Relaxed structures from a DFT study of an adlayer of TiCp on Al-terminated γ-TiAl(110)

They can include metastable forms and reference structures, such as a clean host or a free molecule. Learned potentials proposed many of the starting structures, and made any amorphous part.

A slab (Al64C50H50Ti58, net moment 5.1 μB), relaxed in rev-vdW-DF2 with the first 64 atoms held:
222
Lattice="13.8647 0 0 -4.3372 13.1689 0 0 0 27.5" pbc="T T F"
Al 5.795 0.823 6
Al 12.727 0.823 6
Al 3.519 2.469 6
Al 10.452 2.469 6
Al 1.244 4.115 6
Al 8.177 4.115 6
Al -1.031 5.761 6
Al 5.901 5.761 6
Al 3.626 7.407 6
Al 10.559 7.407 6
Al 1.351 9.054 6
Al 8.283 9.054 6
Al -0.924 10.7 6
Al 6.008 10.7 6
Al -3.2 12.346 6
Al 3.733 12.346 6
Ti 3.466 0 7.404
Ti 10.399 0 7.404
Ti 1.191 1.646 7.404
Ti 8.123 1.646 7.404
Ti -1.084 3.292 7.404
Ti 5.848 3.292 7.404
Ti 3.573 4.938 7.404
Ti 10.505 4.938 7.404
Ti 1.298 6.584 7.404
Ti 8.23 6.584 7.404
Ti -0.978 8.23 7.404
Ti 5.955 8.23 7.404
Ti -3.253 9.877 7.404
Ti 3.679 9.877 7.404
Ti 1.404 11.523 7.404
Ti 8.337 11.523 7.404
Al 5.795 0.823 8.808
Al 12.727 0.823 8.808
Al 3.519 2.469 8.808
Al 10.452 2.469 8.808
Al 1.244 4.115 8.808
Al 8.177 4.115 8.808
Al -1.031 5.761 8.808
Al 5.901 5.761 8.808
Al 3.626 7.407 8.808
Al 10.559 7.407 8.808
Al 1.351 9.054 8.808
Al 8.283 9.054 8.808
Al -0.924 10.7 8.808
Al 6.008 10.7 8.808
Al -3.2 12.346 8.808
Al 3.733 12.346 8.808
Ti 3.466 0 10.212
Ti 10.399 0 10.212
Ti 1.191 1.646 10.212
Ti 8.123 1.646 10.212
Ti -1.084 3.292 10.212
Ti 5.848 3.292 10.212
Ti 3.573 4.938 10.212
Ti 10.505 4.938 10.212
Ti 1.298 6.584 10.212
Ti 8.23 6.584 10.212
Ti -0.978 8.23 10.212
Ti 5.955 8.23 10.212
Ti -3.253 9.877 10.212
Ti 3.679 9.877 10.212
Ti 1.404 11.523 10.212
Ti 8.337 11.523 10.212
Al 3.517 2.461 11.623
Al 10.45 2.46 11.623
Al 1.24 4.118 11.597
Al 8.172 4.118 11.597
Al -1.024 5.748 11.607
Al 5.909 5.749 11.608
Al 3.606 7.401 11.582
Al 10.539 7.401 11.583
Al 1.365 9.068 11.647
Al 8.298 9.067 11.646
Al -0.906 10.708 11.633
Al 6.027 10.708 11.631
Al -3.206 12.35 11.595
Al 3.726 12.351 11.595
Al 5.796 0.83 11.658
Al 12.728 0.829 11.659
Ti -0.99 8.225 12.92
Ti 5.943 8.226 12.92
Ti -1.062 3.326 13.024
Ti 5.869 3.327 13.024
Ti 3.542 4.893 13.003
Ti 10.474 4.892 13.003
Ti -3.239 9.891 13
Ti 3.694 9.895 12.998
Ti -0.901 13.13 12.998
Ti 6.031 13.128 12.999
Ti 1.181 1.653 13.073
Ti 8.113 1.653 13.071
Ti 1.289 6.593 13.105
Ti 8.222 6.593 13.107
Ti 1.447 11.572 13.071
Ti 8.38 11.57 13.07
Al 1.244 4.15 14.332
Al 8.176 4.148 14.332
Al 3.647 7.385 14.26
Al 10.581 7.38 14.264
Al -3.193 12.296 14.323
Al 3.739 12.3 14.325
Al 3.544 2.504 14.373
Al 10.476 2.502 14.372
Al -1.006 5.717 14.357
Al 5.926 5.718 14.364
Al 1.39 9.06 14.525
Al 8.323 9.059 14.526
Al -0.879 10.682 14.505
Al 6.053 10.681 14.502
Al 5.713 0.834 14.558
Al 12.643 0.829 14.56
Ti -0.939 8.141 15.594
Ti 5.997 8.137 15.593
Ti 3.262 0.137 15.735
Ti 10.19 0.141 15.737
H 0.817 1.604 16.127
H 7.734 1.589 16.145
Ti 8.796 6.447 16.15
Ti 1.862 6.46 16.151
H 1.141 3.371 16.3
H 8.09 3.351 16.288
C 3.921 7.378 16.298
C 10.849 7.385 16.304
H 2.95 12.065 16.443
H 9.88 12.088 16.448
H 3.516 9.556 16.467
H 10.447 9.566 16.456
H 3.724 4.062 16.739
H 10.666 4.052 16.739
C 3.845 12.642 16.716
C -3.088 12.66 16.725
C 8.441 4.247 16.805
C 1.5 4.264 16.817
H 5.055 5.522 16.792
H 11.992 5.535 16.797
C 5.022 6.605 16.839
C -2.824 8.716 16.784
C 4.111 8.705 16.788
C 1.287 0.943 16.894
C 8.203 0.923 16.907
C -1.918 6.617 16.856
C 2.852 4.528 17.195
C 9.79 4.515 17.19
H 8.651 7.83 17.297
H 1.724 7.852 17.288
Ti 0.643 9.199 17.423
Ti 7.571 9.177 17.435
C -2.01 12.132 17.509
C 4.927 12.113 17.497
Ti 6.02 1.394 17.631
Ti 12.966 1.395 17.609
H -0.416 5.022 17.622
H 6.516 4.997 17.603
C 7.591 5.046 17.617
C 0.658 5.069 17.63
H -1.777 11.085 17.62
H 5.171 11.067 17.594
C 9.365 1.239 17.671
C 2.449 1.26 17.659
C -1.768 8.745 17.742
C 5.165 8.727 17.748
C -1.194 7.43 17.803
C 5.744 7.414 17.796
H 9.672 2.241 17.945
H 2.759 2.261 17.928
C 3.037 0.043 18.087
C 9.965 0.024 18.087
C 2.821 5.469 18.246
C 9.75 5.451 18.246
H 1.157 12.082 18.176
H 8.066 12.059 18.182
H 3.319 10.546 18.292
H 10.238 10.54 18.287
C 1.475 5.797 18.511
C 8.402 5.772 18.507
H -1.663 9.489 18.522
H 5.263 9.467 18.534
H 6.34 7.029 18.615
H -0.591 7.054 18.622
H 3.678 5.921 18.736
H 10.602 5.904 18.744
C 2.361 10.291 18.714
C 9.284 10.279 18.716
C 1.22 11.123 18.689
C 8.138 11.103 18.698
H -0.488 13.12 18.793
H 6.443 13.102 18.789
H 5.453 4.113 19.073
H 12.38 4.105 19.053
H 1.057 3.174 19.205
H 7.99 3.166 19.215
C 5.757 3.097 19.306
C 12.689 3.091 19.286
H 1.151 6.497 19.274
H 8.073 6.467 19.273
C 0.154 2.604 19.393
C 7.084 2.602 19.408
C 2.036 9.107 19.421
C 8.973 9.091 19.425
C 0.193 10.48 19.422
C 7.12 10.451 19.437
C 4.876 2.042 19.648
C 11.813 2.03 19.625
H 2.71 8.272 19.597
H 9.653 8.261 19.596
H -0.791 10.886 19.643
H 3.794 2.118 19.722
H 10.732 2.1 19.701
H 6.133 10.851 19.661
C 0.096 1.243 19.782
C 7.019 1.24 19.797
H 0.946 0.578 19.918
H 7.866 0.57 19.931
C 12.599 0.888 19.933
C 0.694 9.221 19.859
C 7.632 9.196 19.87
C 5.655 0.895 19.954
H 0.95 13.102 20.3
H 7.899 13.092 20.277
H 0.143 8.492 20.451
H 7.09 8.463 20.465

A slab (Al64C50H50Ti58, net moment 5.7 μB), relaxed in rev-vdW-DF2 with the first 64 atoms held:
222
Lattice="13.8647 0 0 -4.3372 13.1689 0 0 0 27.5" pbc="T T F"
Al 5.795 0.823 6
Al 12.727 0.823 6
Al 3.519 2.469 6
Al 10.452 2.469 6
Al 1.244 4.115 6
Al 8.177 4.115 6
Al -1.031 5.761 6
Al 5.901 5.761 6
Al 3.626 7.407 6
Al 10.559 7.407 6
Al 1.351 9.054 6
Al 8.283 9.054 6
Al -0.924 10.7 6
Al 6.008 10.7 6
Al -3.2 12.346 6
Al 3.733 12.346 6
Ti 3.466 0 7.404
Ti 10.399 0 7.404
Ti 1.191 1.646 7.404
Ti 8.123 1.646 7.404
Ti -1.084 3.292 7.404
Ti 5.848 3.292 7.404
Ti 3.573 4.938 7.404
Ti 10.505 4.938 7.404
Ti 1.298 6.584 7.404
Ti 8.23 6.584 7.404
Ti -0.978 8.23 7.404
Ti 5.955 8.23 7.404
Ti -3.253 9.877 7.404
Ti 3.679 9.877 7.404
Ti 1.404 11.523 7.404
Ti 8.337 11.523 7.404
Al 5.795 0.823 8.808
Al 12.727 0.823 8.808
Al 3.519 2.469 8.808
Al 10.452 2.469 8.808
Al 1.244 4.115 8.808
Al 8.177 4.115 8.808
Al -1.031 5.761 8.808
Al 5.901 5.761 8.808
Al 3.626 7.407 8.808
Al 10.559 7.407 8.808
Al 1.351 9.054 8.808
Al 8.283 9.054 8.808
Al -0.924 10.7 8.808
Al 6.008 10.7 8.808
Al -3.2 12.346 8.808
Al 3.733 12.346 8.808
Ti 3.466 0 10.212
Ti 10.399 0 10.212
Ti 1.191 1.646 10.212
Ti 8.123 1.646 10.212
Ti -1.084 3.292 10.212
Ti 5.848 3.292 10.212
Ti 3.573 4.938 10.212
Ti 10.505 4.938 10.212
Ti 1.298 6.584 10.212
Ti 8.23 6.584 10.212
Ti -0.978 8.23 10.212
Ti 5.955 8.23 10.212
Ti -3.253 9.877 10.212
Ti 3.679 9.877 10.212
Ti 1.404 11.523 10.212
Ti 8.337 11.523 10.212
Al 3.521 2.466 11.628
Al 10.456 2.459 11.618
Al 1.254 4.123 11.597
Al 8.181 4.114 11.599
Al -1.017 5.754 11.611
Al 5.911 5.76 11.63
Al 3.623 7.399 11.603
Al 10.543 7.398 11.583
Al 1.351 9.066 11.647
Al 8.284 9.056 11.614
Al -0.912 10.708 11.637
Al 6.021 10.68 11.633
Al -3.203 12.345 11.597
Al 3.717 12.347 11.588
Al 5.799 0.831 11.661
Al 12.735 0.826 11.655
Ti -1.004 8.223 12.934
Ti -1.047 3.332 13.014
Ti 5.88 3.321 13.036
Ti 3.565 4.897 13.023
Ti 10.501 4.893 13.002
Ti 5.959 8.226 13
Ti 3.662 9.883 12.978
Ti 10.61 9.871 13.011
Ti -0.89 13.139 13.004
Ti 6.034 13.116 12.967
Ti 8.122 1.638 13.069
Ti 1.19 1.653 13.069
Ti 1.301 6.603 13.103
Ti 8.246 6.588 13.057
Ti 8.366 11.542 13.069
Ti 1.434 11.578 13.079
Al 8.204 4.118 14.333
Al 1.26 4.157 14.315
Al 3.652 7.395 14.317
Al 10.553 7.378 14.294
Al -3.191 12.291 14.316
Al 3.741 12.284 14.309
Al 3.556 2.497 14.384
Al 10.495 2.482 14.354
Al -0.997 5.73 14.358
Al 5.97 5.713 14.412
Al 8.307 9.06 14.383
Al 6.036 10.637 14.428
Al 12.671 0.828 14.523
Al 1.364 9.062 14.549
Al -0.892 10.684 14.511
Al 5.744 0.833 14.599
Ti -1.033 8.183 15.63
Ti 3.282 0.083 15.75
Ti 10.25 0.074 15.652
Ti 6.159 7.973 15.883
H 0.988 1.724 16.03
Ti 8.688 6.341 16.044
Ti 1.739 6.518 16.191
H 7.819 1.408 16.26
H 8.125 3.191 16.282
H 0.8 3.49 16.32
C 3.897 7.386 16.325
H 7.998 8.252 16.328
C 10.691 7.514 16.361
H 3.093 11.864 16.442
H 9.813 12.277 16.444
H 3.722 9.584 16.542
H 10.347 9.724 16.474
C 8.41 4.142 16.741
C 3.991 12.448 16.688
C -3.119 12.784 16.745
C 1.396 1.066 16.821
H 3.447 4.038 16.759
H 4.809 5.409 16.804
H 11.821 5.666 16.849
C 10.925 8.859 16.797
H 10.646 3.98 16.866
C 1.234 4.324 16.877
C 4.857 6.486 16.912
C 4.206 8.672 16.878
C 8.306 0.709 16.991
C -2.11 6.74 16.955
C 2.599 4.526 17.236
C 9.731 4.45 17.229
H 1.708 7.934 17.293
H 6.423 4.88 17.367
C 7.492 4.971 17.437
Ti 0.597 9.263 17.418
H 5.425 10.851 17.398
C 5.143 11.896 17.355
Ti 13.101 1.171 17.597
C 2.564 1.318 17.61
Ti 6.131 1.367 17.65
C -2.109 12.207 17.584
C 9.512 1.016 17.691
H -0.637 5.154 17.727
C 0.439 5.161 17.701
C -1.856 8.883 17.728
H -2.02 11.156 17.785
H 2.939 2.3 17.862
C -1.348 7.55 17.857
H 9.807 2.012 18.004
C 5.537 7.163 17.995
C 5.139 8.553 17.951
C 5.847 12.962 17.972
C 3.028 0.078 18.111
H 1.184 12.131 18.149
C 9.609 5.44 18.207
Ti 7.63 8.173 18.192
C 2.624 5.468 18.29
C 8.242 5.827 18.296
H 3.326 10.547 18.285
H 9.399 10.658 18.385
H -1.685 9.655 18.468
C 1.299 5.853 18.572
H 6.737 12.843 18.576
H -0.722 7.195 18.668
H 5.263 9.283 18.746
C 2.356 10.318 18.7
C 1.234 11.175 18.67
H 3.503 5.872 18.779
H 10.417 5.916 18.754
H -0.507 13.122 18.825
H 5.894 6.644 18.89
H 5.524 4.1 19.045
H 12.332 3.776 19.097
C 8.878 9.978 19.053
H 1.077 3.067 19.189
H 8.075 3.181 19.179
H 7.838 6.353 19.185
H 6.858 10.93 19.243
C 12.727 2.787 19.312
C 5.84 3.092 19.299
H 1.013 6.561 19.343
C 0.231 2.417 19.387
C 7.174 2.612 19.39
C 2.002 9.146 19.415
C 0.193 10.56 19.409
H 10.405 8.392 19.505
C 7.544 10.134 19.515
C 11.953 1.643 19.636
H 2.656 8.296 19.594
H -0.781 10.988 19.633
C 0.296 1.047 19.743
H 10.872 1.615 19.728
C 4.972 2.036 19.665
H 3.889 2.102 19.737
C 9.409 8.798 19.654
H 1.202 0.456 19.846
C 7.124 1.255 19.806
C 12.839 0.56 19.89
C 0.664 9.294 19.853
H 7.977 0.596 19.952
C 5.762 0.9 19.979
H 8.23 12.72 20.196
H 1.066 13.108 20.335
C 7.247 9.058 20.397
C 8.401 8.242 20.486
H 0.097 8.583 20.452
H 6.306 8.894 20.918
H 8.504 7.348 21.1

A slab (Al64C50H50Ti58, net moment 5.1 μB), relaxed in rev-vdW-DF2 with the first 64 atoms held:
222
Lattice="13.8647 0 0 -4.3372 13.1689 0 0 0 27.5" pbc="T T F"
Al 5.795 0.823 6
Al 12.727 0.823 6
Al 3.519 2.469 6
Al 10.452 2.469 6
Al 1.244 4.115 6
Al 8.177 4.115 6
Al -1.031 5.761 6
Al 5.901 5.761 6
Al 3.626 7.407 6
Al 10.559 7.407 6
Al 1.351 9.054 6
Al 8.283 9.054 6
Al -0.924 10.7 6
Al 6.008 10.7 6
Al -3.2 12.346 6
Al 3.733 12.346 6
Ti 3.466 0 7.404
Ti 10.399 0 7.404
Ti 1.191 1.646 7.404
Ti 8.123 1.646 7.404
Ti -1.084 3.292 7.404
Ti 5.848 3.292 7.404
Ti 3.573 4.938 7.404
Ti 10.505 4.938 7.404
Ti 1.298 6.584 7.404
Ti 8.23 6.584 7.404
Ti -0.978 8.23 7.404
Ti 5.955 8.23 7.404
Ti -3.253 9.877 7.404
Ti 3.679 9.877 7.404
Ti 1.404 11.523 7.404
Ti 8.337 11.523 7.404
Al 5.795 0.823 8.808
Al 12.727 0.823 8.808
Al 3.519 2.469 8.808
Al 10.452 2.469 8.808
Al 1.244 4.115 8.808
Al 8.177 4.115 8.808
Al -1.031 5.761 8.808
Al 5.901 5.761 8.808
Al 3.626 7.407 8.808
Al 10.559 7.407 8.808
Al 1.351 9.054 8.808
Al 8.283 9.054 8.808
Al -0.924 10.7 8.808
Al 6.008 10.7 8.808
Al -3.2 12.346 8.808
Al 3.733 12.346 8.808
Ti 3.466 0 10.212
Ti 10.399 0 10.212
Ti 1.191 1.646 10.212
Ti 8.123 1.646 10.212
Ti -1.084 3.292 10.212
Ti 5.848 3.292 10.212
Ti 3.573 4.938 10.212
Ti 10.505 4.938 10.212
Ti 1.298 6.584 10.212
Ti 8.23 6.584 10.212
Ti -0.978 8.23 10.212
Ti 5.955 8.23 10.212
Ti -3.253 9.877 10.212
Ti 3.679 9.877 10.212
Ti 1.404 11.523 10.212
Ti 8.337 11.523 10.212
Al 3.517 2.461 11.623
Al 10.449 2.462 11.622
Al 1.24 4.119 11.597
Al 8.172 4.119 11.597
Al -1.024 5.749 11.607
Al 5.908 5.749 11.607
Al 3.604 7.401 11.582
Al 10.537 7.402 11.582
Al 1.364 9.068 11.647
Al 8.297 9.068 11.647
Al -0.906 10.708 11.632
Al 6.027 10.709 11.632
Al -3.206 12.351 11.595
Al 3.726 12.351 11.595
Al 5.796 0.83 11.658
Al 12.729 0.83 11.658
Ti -0.993 8.225 12.92
Ti 5.939 8.226 12.92
Ti -1.063 3.327 13.023
Ti 5.869 3.327 13.023
Ti 3.54 4.894 13.002
Ti 10.472 4.895 13.001
Ti -3.24 9.894 13
Ti 3.692 9.893 13
Ti -0.9 13.13 12.998
Ti 6.033 13.131 12.997
Ti 1.181 1.654 13.071
Ti 8.113 1.655 13.071
Ti 1.286 6.593 13.107
Ti 8.219 6.594 13.106
Ti 1.448 11.573 13.073
Ti 8.38 11.573 13.073
Al 1.243 4.15 14.331
Al 8.176 4.151 14.33
Al 3.644 7.382 14.263
Al 10.576 7.383 14.262
Al -3.191 12.299 14.324
Al 3.742 12.299 14.322
Al 3.543 2.505 14.373
Al 10.476 2.506 14.372
Al -1.01 5.717 14.359
Al 5.923 5.718 14.357
Al 1.387 9.059 14.525
Al 8.32 9.06 14.525
Al -0.881 10.68 14.504
Al 6.052 10.681 14.503
Al 5.713 0.834 14.559
Al 12.646 0.835 14.559
Ti -0.941 8.138 15.593
Ti 5.991 8.14 15.593
Ti 3.263 0.141 15.735
Ti 10.198 0.141 15.732
H 0.813 1.599 16.13
H 7.753 1.603 16.122
Ti 1.856 6.458 16.152
Ti 8.788 6.461 16.153
H 1.137 3.366 16.296
H 8.063 3.371 16.297
C 3.913 7.387 16.302
C 10.846 7.386 16.302
H 2.951 12.086 16.441
H 9.883 12.079 16.442
H 3.512 9.568 16.456
H 10.446 9.566 16.459
H 3.719 4.059 16.741
H 10.648 4.061 16.739
C -3.086 12.654 16.716
C 3.849 12.659 16.715
C 1.494 4.26 16.813
C 8.423 4.263 16.814
H 5.047 5.535 16.8
H 11.978 5.532 16.8
C -2.826 8.715 16.785
C 4.105 8.718 16.784
C 1.279 0.936 16.896
C 8.218 0.942 16.891
C -1.923 6.614 16.851
C 5.009 6.617 16.853
C 2.845 4.523 17.195
C 9.774 4.525 17.194
H 1.719 7.846 17.293
H 8.653 7.851 17.292
Ti 0.636 9.192 17.425
Ti 7.569 9.197 17.424
C -2.007 12.126 17.5
C 4.927 12.13 17.5
Ti 6.037 1.406 17.612
Ti 12.962 1.405 17.619
H -0.425 5.018 17.612
H 6.505 5.024 17.615
C 0.649 5.063 17.625
C 7.58 5.067 17.626
H -1.768 11.08 17.604
H 5.163 11.084 17.607
C 2.439 1.253 17.663
C 9.379 1.257 17.658
C -1.773 8.739 17.746
C 5.159 8.744 17.744
C -1.199 7.426 17.803
C 5.732 7.43 17.804
H 2.748 2.254 17.934
H 9.688 2.259 17.927
C 3.033 0.037 18.087
C 9.969 0.042 18.084
C 2.811 5.462 18.249
C 9.742 5.464 18.249
H 1.136 12.076 18.171
H 8.078 12.08 18.172
H 10.244 10.55 18.286
H 3.307 10.555 18.28
C 1.464 5.788 18.513
C 8.396 5.792 18.513
H -1.67 9.483 18.528
H 5.263 9.488 18.524
H -0.598 7.046 18.622
H 6.333 7.051 18.622
H 3.666 5.911 18.745
H 10.598 5.913 18.744
C 2.352 10.294 18.707
C 9.287 10.293 18.711
C 1.207 11.119 18.686
C 8.145 11.122 18.687
H -0.492 13.116 18.793
H 6.443 13.119 18.791
H 5.459 4.117 19.066
H 12.389 4.12 19.069
H 1.061 3.174 19.212
H 7.998 3.175 19.21
C 5.765 3.101 19.294
C 12.693 3.103 19.299
H 1.138 6.484 19.279
H 8.071 6.489 19.278
C 0.155 2.609 19.403
C 7.093 2.609 19.399
C 2.038 9.108 19.417
C 8.966 9.109 19.42
C 0.187 10.47 19.425
C 7.12 10.477 19.423
C 4.884 2.042 19.628
C 11.811 2.047 19.635
H 2.717 8.277 19.591
H 9.642 8.276 19.596
H -0.799 10.871 19.649
H 6.135 10.881 19.644
H 3.803 2.116 19.699
H 10.73 2.122 19.705
C 0.09 1.248 19.791
C 7.029 1.247 19.785
H 0.937 0.578 19.926
H 7.877 0.578 19.92
C 5.666 0.897 19.935
C 12.591 0.9 19.942
C 0.697 9.215 19.86
C 7.624 9.22 19.86
H 0.962 13.103 20.278
H 7.886 13.107 20.287
H 0.152 8.483 20.455
H 7.076 8.49 20.453
